Relaxed surfaces of Ti6O (P-31c)

Miller indices refer to the conventional cell with roughly a = 5.1 Å, c = 9.5 Å. A slab's termination, or an adsorbate's site, needn't be the most stable one. Unless it was free, the lattice is the bulk crystal's, which may come from another functional.

A (0001) slab with N added as an adsorbate (NO4Ti24), relaxed in RPBE with the first 21 atoms held:
29
Lattice="5.1601 0 0 0 8.9376 0 0 0 24.2706" pbc="T T F"
O 0.01 5.957 6.358
Ti 0.863 4.492 7.327
Ti 0.86 7.428 7.319
Ti 0.816 1.49 7.438
Ti 3.508 5.95 7.361
Ti 3.409 0.054 7.455
Ti 3.408 2.932 7.465
Ti 1.693 2.964 9.63
Ti 4.318 4.431 9.6
Ti 1.711 5.985 9.574
Ti 4.274 7.463 9.581
Ti 1.722 8.932 9.621
Ti 4.31 1.504 9.673
O 0.005 2.982 10.91
O 2.575 7.451 10.861
Ti 0.858 4.463 12.149
Ti 3.43 5.973 12.097
Ti 0.887 7.433 12.14
Ti 0.869 1.516 12.196
Ti 3.466 2.994 12.189
Ti 3.422 8.9 12.17
Ti 1.725 0.041 14.413
Ti 4.238 1.477 14.408
Ti 1.735 2.942 14.422
Ti 4.351 4.521 14.417
Ti 1.7 5.962 14.424
Ti 4.35 7.4 14.405
O 2.573 1.486 15.413
N 0.024 5.965 15.362

A (0001) slab with N added as an adsorbate (NO4Ti24), relaxed in RPBE with the first 21 atoms held:
29
Lattice="5.1601 0 0 0 8.9376 0 0 0 24.2706" pbc="T T F"
O 0.01 5.957 6.358
Ti 0.863 4.492 7.327
Ti 0.86 7.428 7.319
Ti 0.816 1.49 7.438
Ti 3.508 5.95 7.361
Ti 3.409 0.054 7.455
Ti 3.408 2.932 7.465
Ti 1.693 2.964 9.63
Ti 4.318 4.431 9.6
Ti 1.711 5.985 9.574
Ti 4.274 7.463 9.581
Ti 1.722 8.932 9.621
Ti 4.31 1.504 9.673
O 0.005 2.982 10.91
O 2.575 7.451 10.861
Ti 0.858 4.463 12.149
Ti 3.43 5.973 12.097
Ti 0.887 7.433 12.14
Ti 0.869 1.516 12.196
Ti 3.466 2.994 12.189
Ti 3.422 8.9 12.17
Ti 4.328 7.444 14.274
Ti 4.253 1.407 14.394
Ti 4.217 4.511 14.365
Ti 1.811 6.058 14.435
Ti 1.751 2.877 14.538
Ti 1.744 8.931 14.476
N 0.845 4.514 15
O 2.631 1.419 15.475
